Relaxed structures: Fm-3m Pt(111) on Pm-3m CsAu(110)

15 cells of Pt(111) on 4 of CsAu(110), with [10-1] along [001]; the film is strained by +0.9% and −1.2% in the plane and +0.4% along its normal. The learned potential PET-MAD placed the film on the substrate, for up to three pairs of terminations. DFT then relaxed up to 6 Å on each side of the interface, with the rest of the substrate held and the rest of the film rigid, and the same atoms of each slab alone.

The interface (Au32Cs32Pt90), relaxed in r2SCAN+rVV10:
154
Lattice="-8.4195 0 0 -4.2097 -11.907 0 0 0 50.4" pbc="T T F"
Cs -8.417 -8.929 7.626
Cs -4.208 -8.929 7.626
Cs -8.417 -2.975 7.626
Cs -4.208 -2.975 7.626
Au -10.528 -11.906 7.808
Au -6.318 -11.906 7.808
Au -6.318 -5.952 7.808
Au -2.108 -5.952 7.808
Au -10.528 -8.928 10.585
Au -6.319 -8.928 10.585
Au -6.319 -2.975 10.585
Au -2.109 -2.975 10.585
Cs -8.42 -11.906 10.68
Cs -4.211 -11.906 10.68
Cs -8.42 -5.952 10.68
Cs -4.211 -5.952 10.68
Cs -8.419 -8.93 13.602
Cs -4.21 -8.93 13.602
Au -6.315 -5.954 13.602
Au -2.105 -5.954 13.602
Cs -8.419 -2.977 13.602
Cs -4.21 -2.977 13.602
Au -6.315 0 13.602
Au -2.105 0 13.602
Au -10.524 -8.93 16.578
Au -6.315 -8.93 16.578
Cs -8.419 -5.954 16.578
Cs -4.21 -5.954 16.578
Au -6.315 -2.977 16.578
Au -2.105 -2.977 16.578
Cs -4.21 0 16.578
Cs 0 0 16.578
Cs -8.419 -8.93 19.555
Cs -4.21 -8.93 19.555
Au -6.315 -5.954 19.555
Au -2.105 -5.954 19.555
Cs -8.419 -2.977 19.555
Cs -4.21 -2.977 19.555
Au -6.315 0 19.555
Au -2.105 0 19.555
Au -10.524 -8.93 22.532
Au -6.315 -8.93 22.532
Cs -8.419 -5.954 22.532
Cs -4.21 -5.954 22.532
Au -6.315 -2.977 22.532
Au -2.105 -2.977 22.532
Cs -4.21 0 22.532
Cs 0 0 22.532
Au -10.512 -5.975 25.403
Au -6.323 -5.977 25.402
Au -6.312 -0.019 25.421
Au -2.103 -0.019 25.424
Cs -8.419 -8.912 25.467
Cs -8.418 -3.033 25.467
Cs -4.207 -9 25.574
Cs -4.209 -2.947 25.567
Cs -4.206 -5.987 28.31
Cs -8.414 -11.425 28.375
Cs -8.414 -5.974 28.388
Cs -8.414 -0.545 28.372
Au -5.577 -2.861 29.116
Au -2.836 -2.869 29.121
Au -11.253 -9.119 29.151
Au -5.578 -9.116 29.15
Pt -9.786 -8.355 31.315
Pt -7.045 -8.356 31.314
Pt -7.042 -3.602 31.305
Pt -1.371 -3.601 31.307
Pt -11.209 -10.768 31.414
Pt -5.626 -10.766 31.415
Pt -5.636 -5.979 31.43
Pt -2.777 -5.975 31.432
Pt -5.621 -1.213 31.402
Pt -2.794 -1.21 31.402
Pt -8.419 -10.739 31.486
Pt -4.206 -8.325 31.453
Pt -8.416 -5.977 31.479
Pt -4.209 -3.622 31.455
Pt -8.417 -1.226 31.48
Pt -9.817 -9.955 33.724
Pt -6.998 -9.955 33.722
Pt -4.198 -9.966 33.721
Pt -8.404 -7.602 33.682
Pt -5.609 -7.588 33.711
Pt -2.781 -7.589 33.706
Pt -9.813 -5.189 33.717
Pt -7 -5.187 33.717
Pt -4.198 -5.212 33.728
Pt -8.407 -2.835 33.693
Pt -5.612 -2.828 33.714
Pt -2.781 -2.829 33.712
Pt -4.195 -0.457 33.722
Pt -6.994 -0.426 33.727
Pt -1.397 -0.425 33.729
Pt -9.786 -11.543 35.979
Pt -6.987 -11.541 35.982
Pt -4.177 -11.541 35.979
Pt -11.194 -9.158 35.97
Pt -8.389 -9.15 35.966
Pt -5.582 -9.157 35.971
Pt -9.789 -6.78 35.968
Pt -6.986 -6.779 35.97
Pt -4.178 -6.777 35.974
Pt -8.388 -4.391 35.962
Pt -5.582 -4.399 35.975
Pt -2.773 -4.397 35.975
Pt -6.985 -2.016 35.966
Pt -4.179 -2.019 35.975
Pt -1.371 -2.014 35.966
Pt -11.176 -10.726 38.218
Pt -8.37 -10.726 38.218
Pt -5.563 -10.726 38.218
Pt -9.773 -8.345 38.218
Pt -6.967 -8.345 38.218
Pt -4.16 -8.345 38.218
Pt -8.37 -5.963 38.218
Pt -5.563 -5.963 38.218
Pt -2.757 -5.963 38.218
Pt -6.967 -3.582 38.218
Pt -4.16 -3.582 38.218
Pt -1.354 -3.582 38.218
Pt -8.37 -1.201 38.218
Pt -5.563 -1.201 38.218
Pt -2.757 -1.201 38.218
Pt -9.77 -9.939 40.475
Pt -6.964 -9.939 40.475
Pt -4.157 -9.939 40.475
Pt -8.367 -7.558 40.475
Pt -5.56 -7.558 40.475
Pt -2.754 -7.558 40.475
Pt -9.77 -5.176 40.475
Pt -6.964 -5.176 40.475
Pt -4.157 -5.176 40.475
Pt -8.367 -2.795 40.475
Pt -5.56 -2.795 40.475
Pt -2.754 -2.795 40.475
Pt -6.964 -0.413 40.475
Pt -4.157 -0.413 40.475
Pt -1.351 -0.413 40.475
Pt -9.768 -11.529 42.771
Pt -6.962 -11.529 42.771
Pt -4.155 -11.529 42.771
Pt -11.171 -9.148 42.771
Pt -8.365 -9.148 42.771
Pt -5.558 -9.148 42.771
Pt -9.768 -6.766 42.771
Pt -6.962 -6.766 42.771
Pt -4.155 -6.766 42.771
Pt -8.365 -4.385 42.771
Pt -5.558 -4.385 42.771
Pt -2.752 -4.385 42.771
Pt -6.962 -2.003 42.771
Pt -4.155 -2.003 42.771
Pt -1.349 -2.003 42.771

The strained slab of Fm-3m Pt(111) alone (Pt90), relaxed in r2SCAN+rVV10:
90
Lattice="-8.4195 0 0 -4.2097 -11.907 0 0 0 25.6" pbc="T T F"
Pt -11.236 -10.771 7.145
Pt -8.43 -10.771 7.145
Pt -5.624 -10.771 7.145
Pt -9.833 -8.39 7.144
Pt -7.027 -8.39 7.144
Pt -4.22 -8.39 7.145
Pt -8.43 -6.009 7.144
Pt -5.624 -6.009 7.144
Pt -2.817 -6.009 7.144
Pt -7.027 -3.627 7.144
Pt -4.22 -3.627 7.145
Pt -1.414 -3.627 7.144
Pt -8.43 -1.246 7.144
Pt -5.624 -1.246 7.145
Pt -2.817 -1.246 7.145
Pt -9.832 -10.005 9.434
Pt -7.025 -10.005 9.434
Pt -4.219 -10.005 9.434
Pt -8.428 -7.623 9.434
Pt -5.622 -7.623 9.433
Pt -2.816 -7.623 9.434
Pt -9.832 -5.242 9.433
Pt -7.025 -5.242 9.434
Pt -4.219 -5.242 9.433
Pt -8.429 -2.861 9.433
Pt -5.622 -2.861 9.434
Pt -2.816 -2.861 9.434
Pt -7.025 -0.479 9.434
Pt -4.219 -0.479 9.434
Pt -1.412 -0.479 9.434
Pt -9.814 -11.602 11.68
Pt -7.007 -11.602 11.68
Pt -4.201 -11.602 11.68
Pt -11.217 -9.221 11.68
Pt -8.41 -9.221 11.68
Pt -5.604 -9.221 11.68
Pt -9.813 -6.839 11.68
Pt -7.007 -6.839 11.68
Pt -4.2 -6.839 11.68
Pt -8.41 -4.458 11.68
Pt -5.604 -4.458 11.68
Pt -2.797 -4.458 11.68
Pt -7.007 -2.076 11.68
Pt -4.2 -2.076 11.68
Pt -1.394 -2.076 11.68
Pt -11.204 -10.8 13.928
Pt -8.397 -10.8 13.928
Pt -5.591 -10.8 13.928
Pt -9.8 -8.419 13.928
Pt -6.994 -8.419 13.928
Pt -4.187 -8.419 13.928
Pt -8.397 -6.037 13.928
Pt -5.591 -6.037 13.928
Pt -2.784 -6.037 13.928
Pt -6.994 -3.656 13.928
Pt -4.187 -3.656 13.928
Pt -1.381 -3.656 13.928
Pt -8.397 -1.274 13.928
Pt -5.591 -1.274 13.928
Pt -2.784 -1.274 13.928
Pt -9.797 -10.013 16.185
Pt -6.991 -10.013 16.185
Pt -4.184 -10.013 16.185
Pt -8.394 -7.631 16.185
Pt -5.588 -7.631 16.185
Pt -2.781 -7.631 16.185
Pt -9.798 -5.25 16.185
Pt -6.991 -5.25 16.185
Pt -4.184 -5.25 16.185
Pt -8.394 -2.869 16.185
Pt -5.588 -2.869 16.185
Pt -2.781 -2.869 16.185
Pt -6.991 -0.487 16.185
Pt -4.184 -0.487 16.185
Pt -1.378 -0.487 16.185
Pt -9.796 -11.603 18.481
Pt -6.989 -11.603 18.481
Pt -4.183 -11.603 18.481
Pt -11.199 -9.222 18.481
Pt -8.392 -9.222 18.481
Pt -5.586 -9.222 18.481
Pt -9.796 -6.84 18.481
Pt -6.989 -6.84 18.481
Pt -4.183 -6.84 18.481
Pt -8.392 -4.459 18.481
Pt -5.586 -4.459 18.481
Pt -2.779 -4.459 18.481
Pt -6.989 -2.077 18.481
Pt -4.183 -2.077 18.481
Pt -1.376 -2.077 18.481
